Relaxed structures from a DFT study of an adlayer of NO on Si-terminated IrSi(011) (axes b < a < c)

They can include metastable forms and reference structures, such as a clean host or a free molecule. Learned potentials proposed many of the starting structures, and made any amorphous part.

A slab (Ir48NOSi48), relaxed in rev-vdW-DF2 with the first 48 atoms held:
98
Lattice="13.176 0 0 -5.5698 11.9409 0 0 0 22.5" pbc="T T F"
Si 6.923 2.416 6
Si -0.296 2.818 6
Si 2.237 5.401 6
Si 8.194 5.803 6
Si -2.449 8.386 6
Si 3.507 8.788 6
Si 6.04 11.371 6
Si -1.179 11.774 6
Ir 0.398 0.6 6.788
Ir 4.62 2.107 6.788
Ir 8.888 3.585 6.788
Ir -0.066 5.092 6.788
Ir 4.201 6.571 6.788
Ir 8.423 8.078 6.788
Ir -0.485 9.556 6.788
Ir 3.737 11.063 6.788
Ir 6.696 0.194 7.05
Ir 10.963 1.672 7.05
Ir 2.009 3.179 7.05
Ir 6.277 4.657 7.05
Ir -2.677 6.164 7.05
Ir 1.59 7.643 7.05
Ir 5.812 9.15 7.05
Ir -3.096 10.628 7.05
Si 2.703 0.961 7.837
Si 8.66 1.364 7.837
Si 11.193 3.947 7.837
Si 3.973 4.349 7.837
Si 6.506 6.932 7.837
Si -0.713 7.334 7.837
Si 1.82 9.917 7.837
Si 7.777 10.319 7.837
Si 12.434 0.724 8.916
Si 5.215 1.126 8.916
Si 7.747 3.709 8.916
Si 0.528 4.111 8.916
Si 3.061 6.694 8.916
Si 9.018 7.096 8.916
Si -1.625 9.68 8.916
Si 4.331 10.082 8.916
Ir 10.131 0.415 9.704
Ir 1.222 1.894 9.704
Ir 5.444 3.401 9.704
Ir 9.712 4.879 9.704
Ir 0.758 6.386 9.704
Ir 5.025 7.864 9.704
Ir -3.929 9.371 9.704
Ir 0.339 10.849 9.704
Ir 7.521 1.489 9.931
Ir -1.376 2.979 9.917
Ir 2.833 4.477 9.915
Ir 7.114 5.959 9.905
Ir 2.455 8.958 9.854
Ir 6.634 10.455 9.913
Ir -2.257 11.928 9.9
Ir -1.854 7.485 9.967
Si 0.167 8.636 10.592
Si 3.516 2.259 10.741
Si 9.512 2.64 10.746
Si 4.821 5.63 10.713
Si 7.288 8.238 10.741
Si -4.571 11.621 10.724
Si -1.153 5.228 10.789
Si 2.609 11.216 10.784
Si -3.34 8.396 11.838
Si 0.085 2.164 11.903
Si 6.147 2.413 11.9
Si 8.586 5.084 11.884
Si 1.424 5.429 11.909
Si 3.932 8.088 11.857
Si -0.755 11.043 11.89
Si 5.236 11.434 11.892
Ir 1.596 7.774 12.301
Ir 6.28 4.787 12.546
Ir -3.11 10.766 12.501
Ir 10.972 1.836 12.609
Ir 2.165 3.238 12.595
Ir -2.54 6.185 12.551
Ir -1.107 8.729 12.566
Ir 5.956 9.221 12.611
Ir 6.815 0.176 12.684
Ir 4.189 1.29 12.797
Ir 8.368 2.838 12.796
Ir 3.684 5.828 12.76
Ir 7.974 7.277 12.8
Ir 3.308 10.242 12.825
Ir 7.479 11.821 12.791
Ir -0.465 4.38 12.911
Si 9.081 0.596 13.429
Si 1.851 1.02 13.396
Si 4.416 3.585 13.404
Si 5.64 6.988 13.411
Si 8.199 9.581 13.414
Si 10.343 4.016 13.452
Si 1.007 9.778 13.549
Si -0.215 6.71 13.6
N -0.406 9.075 14.504
O -0.248 7.717 15.02

A slab (Ir48NOSi48), relaxed in rev-vdW-DF2 with the first 48 atoms held:
98
Lattice="13.176 0 0 -5.5698 11.9409 0 0 0 22.5" pbc="T T F"
Si 6.923 2.416 6
Si -0.296 2.818 6
Si 2.237 5.401 6
Si 8.194 5.803 6
Si -2.449 8.386 6
Si 3.507 8.788 6
Si 6.04 11.371 6
Si -1.179 11.774 6
Ir 0.398 0.6 6.788
Ir 4.62 2.107 6.788
Ir 8.888 3.585 6.788
Ir -0.066 5.092 6.788
Ir 4.201 6.571 6.788
Ir 8.423 8.078 6.788
Ir -0.485 9.556 6.788
Ir 3.737 11.063 6.788
Ir 6.696 0.194 7.05
Ir 10.963 1.672 7.05
Ir 2.009 3.179 7.05
Ir 6.277 4.657 7.05
Ir -2.677 6.164 7.05
Ir 1.59 7.643 7.05
Ir 5.812 9.15 7.05
Ir -3.096 10.628 7.05
Si 2.703 0.961 7.837
Si 8.66 1.364 7.837
Si 11.193 3.947 7.837
Si 3.973 4.349 7.837
Si 6.506 6.932 7.837
Si -0.713 7.334 7.837
Si 1.82 9.917 7.837
Si 7.777 10.319 7.837
Si 12.434 0.724 8.916
Si 5.215 1.126 8.916
Si 7.747 3.709 8.916
Si 0.528 4.111 8.916
Si 3.061 6.694 8.916
Si 9.018 7.096 8.916
Si -1.625 9.68 8.916
Si 4.331 10.082 8.916
Ir 10.131 0.415 9.704
Ir 1.222 1.894 9.704
Ir 5.444 3.401 9.704
Ir 9.712 4.879 9.704
Ir 0.758 6.386 9.704
Ir 5.025 7.864 9.704
Ir -3.929 9.371 9.704
Ir 0.339 10.849 9.704
Ir 7.525 1.502 9.915
Ir 2.833 4.485 9.904
Ir 7.111 5.957 9.91
Ir -1.853 7.486 9.905
Ir 2.426 8.951 9.909
Ir 6.637 10.455 9.909
Ir -2.263 11.925 9.906
Ir -1.351 3.021 9.992
Si 3.525 2.261 10.726
Si 9.507 2.647 10.746
Si -1.181 5.303 10.73
Si 4.814 5.634 10.732
Si 7.314 8.239 10.735
Si 0.129 8.626 10.738
Si 2.626 11.229 10.741
Si -4.557 11.592 10.736
Si 0.083 2.048 11.86
Si 6.122 2.477 11.881
Si 8.576 5.101 11.871
Si 1.416 5.461 11.86
Si 3.897 8.092 11.874
Si -3.251 8.426 11.873
Si -0.779 11.088 11.878
Si 5.243 11.433 11.888
Ir 2.154 3.221 12.524
Ir 6.838 0.263 12.591
Ir 10.945 1.816 12.609
Ir 6.267 4.821 12.576
Ir -2.507 6.198 12.564
Ir 1.577 7.795 12.555
Ir 5.955 9.214 12.581
Ir -3.091 10.778 12.567
Ir 4.191 1.324 12.798
Ir 8.345 2.861 12.79
Ir -0.495 4.197 12.836
Ir 3.654 5.843 12.78
Ir 7.989 7.285 12.785
Ir -1.026 8.845 12.792
Ir 3.296 10.27 12.788
Ir 7.481 11.796 12.808
Si 9.083 0.609 13.421
Si 1.862 1.018 13.411
Si 4.392 3.612 13.404
Si 10.285 4.032 13.447
Si 5.639 7.003 13.409
Si 8.214 9.56 13.418
Si 0.966 9.981 13.418
Si -0.336 6.676 13.485
N 0.033 4.551 14.644
O 0.064 5.805 15.017

A slab (Ir48NOSi48), relaxed in rev-vdW-DF2 with the first 48 atoms held:
98
Lattice="13.176 0 0 -5.5698 11.9409 0 0 0 22.5" pbc="T T F"
Si 6.923 2.416 6
Si -0.296 2.818 6
Si 2.237 5.401 6
Si 8.194 5.803 6
Si -2.449 8.386 6
Si 3.507 8.788 6
Si 6.04 11.371 6
Si -1.179 11.774 6
Ir 0.398 0.6 6.788
Ir 4.62 2.107 6.788
Ir 8.888 3.585 6.788
Ir -0.066 5.092 6.788
Ir 4.201 6.571 6.788
Ir 8.423 8.078 6.788
Ir -0.485 9.556 6.788
Ir 3.737 11.063 6.788
Ir 6.696 0.194 7.05
Ir 10.963 1.672 7.05
Ir 2.009 3.179 7.05
Ir 6.277 4.657 7.05
Ir -2.677 6.164 7.05
Ir 1.59 7.643 7.05
Ir 5.812 9.15 7.05
Ir -3.096 10.628 7.05
Si 2.703 0.961 7.837
Si 8.66 1.364 7.837
Si 11.193 3.947 7.837
Si 3.973 4.349 7.837
Si 6.506 6.932 7.837
Si -0.713 7.334 7.837
Si 1.82 9.917 7.837
Si 7.777 10.319 7.837
Si 12.434 0.724 8.916
Si 5.215 1.126 8.916
Si 7.747 3.709 8.916
Si 0.528 4.111 8.916
Si 3.061 6.694 8.916
Si 9.018 7.096 8.916
Si -1.625 9.68 8.916
Si 4.331 10.082 8.916
Ir 10.131 0.415 9.704
Ir 1.222 1.894 9.704
Ir 5.444 3.401 9.704
Ir 9.712 4.879 9.704
Ir 0.758 6.386 9.704
Ir 5.025 7.864 9.704
Ir -3.929 9.371 9.704
Ir 0.339 10.849 9.704
Ir 7.525 1.512 9.909
Ir -1.374 2.973 9.911
Ir 2.852 4.499 9.924
Ir 7.1 5.928 9.907
Ir -1.848 7.481 9.903
Ir 2.423 8.941 9.914
Ir 6.644 10.48 9.907
Ir -2.264 11.927 9.93
Si 7.316 8.255 10.63
Si -1.152 5.251 10.73
Si 0.123 8.627 10.748
Si 2.624 11.234 10.725
Si 3.509 2.28 10.757
Si 9.514 2.638 10.751
Si 4.823 5.626 10.817
Si -4.521 11.578 10.775
Si 5.252 11.479 11.844
Si 0.133 2.151 11.888
Si 6.139 2.53 11.899
Si 8.591 5.065 11.867
Si 1.513 5.5 11.904
Si 3.912 8.079 11.883
Si -3.264 8.507 11.906
Si -0.819 11.106 11.903
Ir 5.941 9.249 12.406
Ir -2.522 6.251 12.512
Ir 6.839 0.29 12.57
Ir 11 1.855 12.603
Ir 2.177 3.293 12.629
Ir 7.99 7.265 12.588
Ir 1.605 7.843 12.596
Ir 6.298 4.839 12.671
Ir -3.118 10.773 12.712
Ir 4.192 1.361 12.812
Ir 8.392 2.87 12.826
Ir -0.47 4.343 12.803
Ir -1.011 8.856 12.815
Ir 3.313 10.31 12.767
Ir 7.483 11.824 12.78
Ir 3.746 5.942 12.906
Si 9.107 0.634 13.406
Si 1.849 1.049 13.44
Si 10.376 4.05 13.408
Si -0.274 6.619 13.395
Si 0.968 10.028 13.412
Si 4.421 3.64 13.45
Si 5.797 7.105 13.637
Si 8.095 9.505 13.599
N 5.855 8.754 14.489
O 7.163 9.166 15.02

A slab (Ir48NOSi48), relaxed in rev-vdW-DF2 with the first 48 atoms held:
98
Lattice="13.176 0 0 -5.5698 11.9409 0 0 0 22.5" pbc="T T F"
Si 6.923 2.416 6
Si -0.296 2.818 6
Si 2.237 5.401 6
Si 8.194 5.803 6
Si -2.449 8.386 6
Si 3.507 8.788 6
Si 6.04 11.371 6
Si -1.179 11.774 6
Ir 0.398 0.6 6.788
Ir 4.62 2.107 6.788
Ir 8.888 3.585 6.788
Ir -0.066 5.092 6.788
Ir 4.201 6.571 6.788
Ir 8.423 8.078 6.788
Ir -0.485 9.556 6.788
Ir 3.737 11.063 6.788
Ir 6.696 0.194 7.05
Ir 10.963 1.672 7.05
Ir 2.009 3.179 7.05
Ir 6.277 4.657 7.05
Ir -2.677 6.164 7.05
Ir 1.59 7.643 7.05
Ir 5.812 9.15 7.05
Ir -3.096 10.628 7.05
Si 2.703 0.961 7.837
Si 8.66 1.364 7.837
Si 11.193 3.947 7.837
Si 3.973 4.349 7.837
Si 6.506 6.932 7.837
Si -0.713 7.334 7.837
Si 1.82 9.917 7.837
Si 7.777 10.319 7.837
Si 12.434 0.724 8.916
Si 5.215 1.126 8.916
Si 7.747 3.709 8.916
Si 0.528 4.111 8.916
Si 3.061 6.694 8.916
Si 9.018 7.096 8.916
Si -1.625 9.68 8.916
Si 4.331 10.082 8.916
Ir 10.131 0.415 9.704
Ir 1.222 1.894 9.704
Ir 5.444 3.401 9.704
Ir 9.712 4.879 9.704
Ir 0.758 6.386 9.704
Ir 5.025 7.864 9.704
Ir -3.929 9.371 9.704
Ir 0.339 10.849 9.704
Ir 7.521 1.496 9.928
Ir -1.377 2.981 9.918
Ir 2.833 4.484 9.912
Ir 7.118 5.964 9.908
Ir -1.87 7.454 9.912
Ir 2.443 8.956 9.898
Ir 6.636 10.457 9.911
Ir -2.256 11.932 9.905
Si 0.137 8.632 10.628
Si 3.519 2.264 10.742
Si 4.823 5.633 10.718
Si -4.568 11.618 10.733
Si 9.508 2.649 10.755
Si -1.181 5.25 10.787
Si 7.296 8.242 10.751
Si 2.592 11.241 10.755
Si 3.945 8.106 11.847
Si 0.093 2.176 11.896
Si 6.158 2.442 11.9
Si 8.61 5.123 11.892
Si 1.422 5.474 11.901
Si -3.306 8.431 11.861
Si -0.747 11.08 11.896
Si 5.256 11.462 11.884
Ir 1.606 7.82 12.429
Ir -3.094 10.793 12.528
Ir 10.981 1.858 12.62
Ir 2.169 3.268 12.581
Ir 6.293 4.812 12.557
Ir -2.525 6.244 12.63
Ir -1.055 8.819 12.585
Ir 5.961 9.249 12.611
Ir 6.827 0.219 12.684
Ir 4.196 1.326 12.808
Ir 8.381 2.871 12.815
Ir 3.691 5.854 12.764
Ir 7.982 7.308 12.819
Ir 3.309 10.281 12.751
Ir 7.49 11.846 12.804
Ir -0.468 4.386 12.864
Si 9.09 0.615 13.427
Si 1.86 1.052 13.396
Si 4.421 3.614 13.404
Si 10.352 4.043 13.447
Si 5.65 7.013 13.411
Si 8.208 9.607 13.42
Si -0.279 6.727 13.58
Si 0.895 9.855 13.636
N 1.478 8.24 14.495
O 0.432 7.346 15.011

A slab (Ir48NOSi48), relaxed in rev-vdW-DF2 with the first 48 atoms held:
98
Lattice="13.176 0 0 -5.5698 11.9409 0 0 0 22.5" pbc="T T F"
Si 6.923 2.416 6
Si -0.296 2.818 6
Si 2.237 5.401 6
Si 8.194 5.803 6
Si -2.449 8.386 6
Si 3.507 8.788 6
Si 6.04 11.371 6
Si -1.179 11.774 6
Ir 0.398 0.6 6.788
Ir 4.62 2.107 6.788
Ir 8.888 3.585 6.788
Ir -0.066 5.092 6.788
Ir 4.201 6.571 6.788
Ir 8.423 8.078 6.788
Ir -0.485 9.556 6.788
Ir 3.737 11.063 6.788
Ir 6.696 0.194 7.05
Ir 10.963 1.672 7.05
Ir 2.009 3.179 7.05
Ir 6.277 4.657 7.05
Ir -2.677 6.164 7.05
Ir 1.59 7.643 7.05
Ir 5.812 9.15 7.05
Ir -3.096 10.628 7.05
Si 2.703 0.961 7.837
Si 8.66 1.364 7.837
Si 11.193 3.947 7.837
Si 3.973 4.349 7.837
Si 6.506 6.932 7.837
Si -0.713 7.334 7.837
Si 1.82 9.917 7.837
Si 7.777 10.319 7.837
Si 12.434 0.724 8.916
Si 5.215 1.126 8.916
Si 7.747 3.709 8.916
Si 0.528 4.111 8.916
Si 3.061 6.694 8.916
Si 9.018 7.096 8.916
Si -1.625 9.68 8.916
Si 4.331 10.082 8.916
Ir 10.131 0.415 9.704
Ir 1.222 1.894 9.704
Ir 5.444 3.401 9.704
Ir 9.712 4.879 9.704
Ir 0.758 6.386 9.704
Ir 5.025 7.864 9.704
Ir -3.929 9.371 9.704
Ir 0.339 10.849 9.704
Ir 7.525 1.507 9.912
Ir -1.37 2.979 9.906
Ir 7.117 5.96 9.91
Ir -1.844 7.474 9.918
Ir 2.427 8.948 9.911
Ir 6.644 10.461 9.914
Ir -2.26 11.931 9.917
Ir 2.833 4.481 9.983
Si 3.499 2.272 10.746
Si 9.51 2.656 10.738
Si 4.841 5.64 10.734
Si 2.632 11.228 10.743
Si -4.538 11.603 10.748
Si -1.168 5.251 10.762
Si 7.32 8.245 10.752
Si 0.135 8.626 10.757
Si 0.167 2.161 11.865
Si 6.142 2.518 11.874
Si 8.624 5.149 11.882
Si 1.462 5.521 11.877
Si 3.926 8.135 11.887
Si -3.22 8.491 11.89
Si -0.777 11.123 11.887
Si 5.264 11.47 11.878
Ir 6.848 0.312 12.574
Ir 11.007 1.875 12.565
Ir 6.326 4.849 12.594
Ir -2.51 6.274 12.604
Ir 1.625 7.851 12.606
Ir 5.98 9.264 12.603
Ir -3.071 10.812 12.632
Ir 4.167 1.383 12.805
Ir 8.391 2.896 12.803
Ir 2.106 3.345 12.827
Ir 3.714 5.872 12.775
Ir 8.016 7.334 12.814
Ir -0.984 8.874 12.823
Ir 3.326 10.33 12.814
Ir 7.505 11.86 12.775
Ir -0.487 4.373 12.864
Si 9.116 0.671 13.405
Si 4.489 3.635 13.447
Si 10.359 4.053 13.425
Si -0.257 6.653 13.437
Si 5.675 7.043 13.404
Si 8.225 9.619 13.429
Si 0.99 10.045 13.418
Si 1.892 0.999 13.565
N 1.451 3.143 14.638
O 1.436 1.893 15.069

A slab (Ir48N4O4Si48), relaxed in rev-vdW-DF2 with the first 48 atoms held:
104
Lattice="13.176 0 0 -5.5698 11.9409 0 0 0 22.5" pbc="T T F"
Si 6.923 2.416 6
Si -0.296 2.818 6
Si 2.237 5.401 6
Si 8.194 5.803 6
Si -2.449 8.386 6
Si 3.507 8.788 6
Si 6.04 11.371 6
Si -1.179 11.774 6
Ir 0.398 0.6 6.788
Ir 4.62 2.107 6.788
Ir 8.888 3.585 6.788
Ir -0.066 5.092 6.788
Ir 4.201 6.571 6.788
Ir 8.423 8.078 6.788
Ir -0.485 9.556 6.788
Ir 3.737 11.063 6.788
Ir 6.696 0.194 7.05
Ir 10.963 1.672 7.05
Ir 2.009 3.179 7.05
Ir 6.277 4.657 7.05
Ir -2.677 6.164 7.05
Ir 1.59 7.643 7.05
Ir 5.812 9.15 7.05
Ir -3.096 10.628 7.05
Si 2.703 0.961 7.837
Si 8.66 1.364 7.837
Si 11.193 3.947 7.837
Si 3.973 4.349 7.837
Si 6.506 6.932 7.837
Si -0.713 7.334 7.837
Si 1.82 9.917 7.837
Si 7.777 10.319 7.837
Si 12.434 0.724 8.916
Si 5.215 1.126 8.916
Si 7.747 3.709 8.916
Si 0.528 4.111 8.916
Si 3.061 6.694 8.916
Si 9.018 7.096 8.916
Si -1.625 9.68 8.916
Si 4.331 10.082 8.916
Ir 10.131 0.415 9.704
Ir 1.222 1.894 9.704
Ir 5.444 3.401 9.704
Ir 9.712 4.879 9.704
Ir 0.758 6.386 9.704
Ir 5.025 7.864 9.704
Ir -3.929 9.371 9.704
Ir 0.339 10.849 9.704
Ir 2.821 4.467 9.9
Ir 7.101 5.937 9.9
Ir 6.624 10.437 9.9
Ir -2.272 11.908 9.9
Ir 7.526 1.527 9.971
Ir -1.356 2.989 9.971
Ir -1.847 7.497 9.97
Ir 2.447 8.959 9.97
Si 3.513 2.239 10.699
Si 9.524 2.661 10.695
Si -1.173 5.278 10.696
Si 4.789 5.622 10.699
Si 7.316 8.209 10.7
Si 0.152 8.631 10.696
Si 2.63 11.249 10.696
Si -4.584 11.593 10.7
Si 0.005 2.002 11.859
Si 6.057 2.343 11.859
Si 8.51 4.965 11.87
Si 1.344 5.333 11.87
Si 3.809 7.972 11.858
Si -3.316 8.314 11.858
Si -0.863 10.935 11.87
Si 5.147 11.303 11.87
Ir 6.658 0.064 12.377
Ir 10.862 1.582 12.377
Ir -2.715 6.035 12.379
Ir 1.489 7.553 12.378
Ir 2.087 3.141 12.483
Ir 6.21 4.712 12.483
Ir 5.891 9.112 12.484
Ir -3.163 10.682 12.483
Ir 8.276 2.702 12.683
Ir -0.607 4.165 12.684
Ir -1.097 8.673 12.683
Ir 3.196 10.135 12.683
Ir 4.106 1.236 12.769
Ir 3.63 5.736 12.769
Ir 7.909 7.207 12.769
Ir 7.433 11.706 12.769
Si 1.784 0.938 13.385
Si 4.342 3.505 13.385
Si 5.587 6.909 13.386
Si 8.145 9.476 13.386
Si 9.396 0.968 14.062
Si 10.524 4.447 14.063
Si 0.023 6.938 14.062
Si 1.15 10.415 14.061
N 9.153 3.352 14.419
N -0.388 5.233 14.421
N -0.221 9.322 14.421
N 3.414 11.204 14.42
O 9.296 2.171 15.284
O -1.52 4.864 15.286
O -0.077 8.14 15.285
O 2.282 10.834 15.284

A slab (Ir48N4O4Si48), relaxed in rev-vdW-DF2 with the first 48 atoms held:
104
Lattice="13.176 0 0 -5.5698 11.9409 0 0 0 22.5" pbc="T T F"
Si 6.923 2.416 6
Si -0.296 2.818 6
Si 2.237 5.401 6
Si 8.194 5.803 6
Si -2.449 8.386 6
Si 3.507 8.788 6
Si 6.04 11.371 6
Si -1.179 11.774 6
Ir 0.398 0.6 6.788
Ir 4.62 2.107 6.788
Ir 8.888 3.585 6.788
Ir -0.066 5.092 6.788
Ir 4.201 6.571 6.788
Ir 8.423 8.078 6.788
Ir -0.485 9.556 6.788
Ir 3.737 11.063 6.788
Ir 6.696 0.194 7.05
Ir 10.963 1.672 7.05
Ir 2.009 3.179 7.05
Ir 6.277 4.657 7.05
Ir -2.677 6.164 7.05
Ir 1.59 7.643 7.05
Ir 5.812 9.15 7.05
Ir -3.096 10.628 7.05
Si 2.703 0.961 7.837
Si 8.66 1.364 7.837
Si 11.193 3.947 7.837
Si 3.973 4.349 7.837
Si 6.506 6.932 7.837
Si -0.713 7.334 7.837
Si 1.82 9.917 7.837
Si 7.777 10.319 7.837
Si 12.434 0.724 8.916
Si 5.215 1.126 8.916
Si 7.747 3.709 8.916
Si 0.528 4.111 8.916
Si 3.061 6.694 8.916
Si 9.018 7.096 8.916
Si -1.625 9.68 8.916
Si 4.331 10.082 8.916
Ir 10.131 0.415 9.704
Ir 1.222 1.894 9.704
Ir 5.444 3.401 9.704
Ir 9.712 4.879 9.704
Ir 0.758 6.386 9.704
Ir 5.025 7.864 9.704
Ir -3.929 9.371 9.704
Ir 0.339 10.849 9.704
Ir 2.82 4.471 9.901
Ir 7.1 5.935 9.895
Ir 2.439 8.937 9.934
Ir 6.622 10.44 9.903
Ir -2.262 11.909 9.896
Ir 7.515 1.524 9.967
Ir -1.356 2.982 9.972
Ir -1.853 7.493 9.953
Si 3.512 2.239 10.696
Si 9.526 2.657 10.686
Si -1.17 5.275 10.685
Si 4.788 5.621 10.69
Si 7.3 8.211 10.701
Si 0.149 8.624 10.7
Si 2.596 11.254 10.67
Si -4.574 11.588 10.697
Si 0.014 1.988 11.848
Si 3.817 7.94 11.844
Si -3.359 8.304 11.829
Si 6.051 2.302 11.856
Si 8.511 4.985 11.864
Si 1.331 5.37 11.9
Si -0.797 10.937 11.908
Si 5.148 11.318 11.881
Ir 10.855 1.613 12.396
Ir -2.685 6.041 12.374
Ir 2.107 3.135 12.482
Ir 6.193 4.705 12.464
Ir 1.462 7.672 12.476
Ir 5.892 9.111 12.502
Ir -3.155 10.69 12.481
Ir 6.807 0.022 12.614
Ir 8.242 2.722 12.649
Ir 3.224 10.127 12.584
Ir 4.14 1.199 12.749
Ir -0.599 4.139 12.666
Ir 3.606 5.73 12.748
Ir -1.177 8.663 12.655
Ir 7.9 7.198 12.766
Ir 7.433 11.711 12.759
Si 1.793 0.937 13.381
Si 4.348 3.488 13.385
Si 5.573 6.9 13.391
Si 8.145 9.478 13.374
Si 1.065 9.806 13.878
Si 10.5 4.402 14.024
Si -0.177 6.854 13.998
N 2.749 11.504 14.046
Si 9.365 1.095 14.078
N 9.049 3.426 14.423
N -0.389 5.129 14.437
N -0.517 9.243 14.54
O 2.095 10.711 15.066
O 9.155 2.248 15.315
O -1.549 4.752 15.263
O -0.41 7.966 15.272

A slab (Ir48N4O4Si48), relaxed in rev-vdW-DF2 with the first 48 atoms held:
104
Lattice="13.176 0 0 -5.5698 11.9409 0 0 0 22.5" pbc="T T F"
Si 6.923 2.416 6
Si -0.296 2.818 6
Si 2.237 5.401 6
Si 8.194 5.803 6
Si -2.449 8.386 6
Si 3.507 8.788 6
Si 6.04 11.371 6
Si -1.179 11.774 6
Ir 0.398 0.6 6.788
Ir 4.62 2.107 6.788
Ir 8.888 3.585 6.788
Ir -0.066 5.092 6.788
Ir 4.201 6.571 6.788
Ir 8.423 8.078 6.788
Ir -0.485 9.556 6.788
Ir 3.737 11.063 6.788
Ir 6.696 0.194 7.05
Ir 10.963 1.672 7.05
Ir 2.009 3.179 7.05
Ir 6.277 4.657 7.05
Ir -2.677 6.164 7.05
Ir 1.59 7.643 7.05
Ir 5.812 9.15 7.05
Ir -3.096 10.628 7.05
Si 2.703 0.961 7.837
Si 8.66 1.364 7.837
Si 11.193 3.947 7.837
Si 3.973 4.349 7.837
Si 6.506 6.932 7.837
Si -0.713 7.334 7.837
Si 1.82 9.917 7.837
Si 7.777 10.319 7.837
Si 12.434 0.724 8.916
Si 5.215 1.126 8.916
Si 7.747 3.709 8.916
Si 0.528 4.111 8.916
Si 3.061 6.694 8.916
Si 9.018 7.096 8.916
Si -1.625 9.68 8.916
Si 4.331 10.082 8.916
Ir 10.131 0.415 9.704
Ir 1.222 1.894 9.704
Ir 5.444 3.401 9.704
Ir 9.712 4.879 9.704
Ir 0.758 6.386 9.704
Ir 5.025 7.864 9.704
Ir -3.929 9.371 9.704
Ir 0.339 10.849 9.704
Ir -1.355 2.978 9.862
Ir 7.137 5.96 9.859
Ir 2.449 8.954 9.868
Ir 6.631 10.439 9.936
Ir -2.259 11.925 9.911
Ir 7.494 1.462 10.007
Ir 2.825 4.485 9.978
Ir -1.869 7.458 9.979
Si 9.528 2.651 10.604
Si 4.848 5.654 10.596
Si 0.154 8.629 10.598
Si -4.563 11.605 10.703
Si 3.522 2.217 10.763
Si -1.207 5.211 10.811
Si 7.27 8.223 10.764
Si 2.639 11.185 10.785
Si -0.824 10.977 11.831
Si 0.113 2.081 11.885
Si 6.01 2.372 11.854
Si 8.588 4.998 11.882
Si 1.322 5.336 11.87
Si 3.894 8.092 11.88
Si -3.358 8.282 11.855
Si 5.209 11.332 11.927
Ir 10.964 1.757 12.316
Ir 6.238 4.743 12.308
Ir 1.553 7.712 12.293
Ir 2.209 3.108 12.533
Ir -3.124 10.703 12.47
Ir 8.235 2.655 12.575
Ir 3.554 5.736 12.551
Ir -1.142 8.654 12.565
Ir -2.585 6.036 12.661
Ir 5.896 9.12 12.684
Ir 7.94 7.188 12.794
Ir 7.471 11.732 12.757
Ir -0.485 4.258 12.882
Ir 3.247 10.339 12.902
Ir 6.594 0.08 12.951
Ir 4.236 1.444 13.242
Si 1.856 0.919 13.44
Si 8.172 9.49 13.435
Si 5.643 6.798 13.539
Si 9.197 0.681 13.636
Si 10.341 3.744 13.579
Si -0.256 6.615 13.605
Si 0.978 9.614 13.609
Si 4.476 3.797 13.687
N 5.551 0.626 14.516
N 8.924 3.026 14.515
N 4.224 6.147 14.49
N -0.466 8.972 14.536
O -0.336 7.613 15.03
O 9.119 1.672 15.053
O 4.363 4.821 15.073
O 5.701 0.586 15.692

A slab (Ir48N4O4Si48), relaxed in rev-vdW-DF2 with the first 48 atoms held:
104
Lattice="13.176 0 0 -5.5698 11.9409 0 0 0 22.5" pbc="T T F"
Si 6.923 2.416 6
Si -0.296 2.818 6
Si 2.237 5.401 6
Si 8.194 5.803 6
Si -2.449 8.386 6
Si 3.507 8.788 6
Si 6.04 11.371 6
Si -1.179 11.774 6
Ir 0.398 0.6 6.788
Ir 4.62 2.107 6.788
Ir 8.888 3.585 6.788
Ir -0.066 5.092 6.788
Ir 4.201 6.571 6.788
Ir 8.423 8.078 6.788
Ir -0.485 9.556 6.788
Ir 3.737 11.063 6.788
Ir 6.696 0.194 7.05
Ir 10.963 1.672 7.05
Ir 2.009 3.179 7.05
Ir 6.277 4.657 7.05
Ir -2.677 6.164 7.05
Ir 1.59 7.643 7.05
Ir 5.812 9.15 7.05
Ir -3.096 10.628 7.05
Si 2.703 0.961 7.837
Si 8.66 1.364 7.837
Si 11.193 3.947 7.837
Si 3.973 4.349 7.837
Si 6.506 6.932 7.837
Si -0.713 7.334 7.837
Si 1.82 9.917 7.837
Si 7.777 10.319 7.837
Si 12.434 0.724 8.916
Si 5.215 1.126 8.916
Si 7.747 3.709 8.916
Si 0.528 4.111 8.916
Si 3.061 6.694 8.916
Si 9.018 7.096 8.916
Si -1.625 9.68 8.916
Si 4.331 10.082 8.916
Ir 10.131 0.415 9.704
Ir 1.222 1.894 9.704
Ir 5.444 3.401 9.704
Ir 9.712 4.879 9.704
Ir 0.758 6.386 9.704
Ir 5.025 7.864 9.704
Ir -3.929 9.371 9.704
Ir 0.339 10.849 9.704
Ir 3.339 0.003 9.878
Ir -1.376 2.962 9.901
Ir 7.134 5.973 9.877
Ir 2.442 8.936 9.854
Ir 7.498 1.465 9.986
Ir 2.823 4.47 9.994
Ir -1.87 7.467 9.959
Ir 6.624 10.458 9.985
Si 4.851 5.643 10.606
Si 0.15 8.63 10.585
Si -4.529 11.621 10.609
Si 9.505 2.649 10.705
Si 2.606 11.19 10.717
Si 3.533 2.217 10.805
Si -1.174 5.212 10.757
Si 7.277 8.216 10.804
Si -0.771 11.004 11.84
Si 0.084 2.053 11.912
Si 6.082 2.393 11.906
Si 8.545 5.067 11.871
Si 1.335 5.284 11.877
Si 3.877 8.034 11.865
Si -3.387 8.34 11.869
Si 5.116 11.309 11.868
Ir 1.536 7.68 12.277
Ir -3.111 10.711 12.297
Ir 6.24 4.762 12.351
Ir 10.922 1.758 12.505
Ir -2.576 6.116 12.532
Ir -1.142 8.661 12.549
Ir 2.161 3.011 12.591
Ir 3.55 5.702 12.561
Ir 5.865 9.074 12.631
Ir 7.351 11.658 12.574
Ir 8.311 2.754 12.733
Ir 3.175 10.245 12.794
Ir -0.518 4.264 12.855
Ir 7.959 7.29 12.891
Ir 6.608 0.114 13.061
Ir 4.222 1.439 13.267
Si 10.278 3.935 13.423
Si 9.055 0.562 13.454
Si 1.889 0.717 13.603
Si -0.268 6.608 13.583
Si 5.639 6.798 13.579
Si 0.943 9.604 13.594
Si 8.228 9.628 13.612
Si 4.477 3.783 13.716
N 0.443 0.047 14.519
N 4.199 6.139 14.505
N -0.484 8.947 14.526
N 5.468 0.633 14.582
O -0.349 7.585 15.016
O 8.206 10.631 15.032
O 4.339 4.813 15.096
O 5.6 0.591 15.761
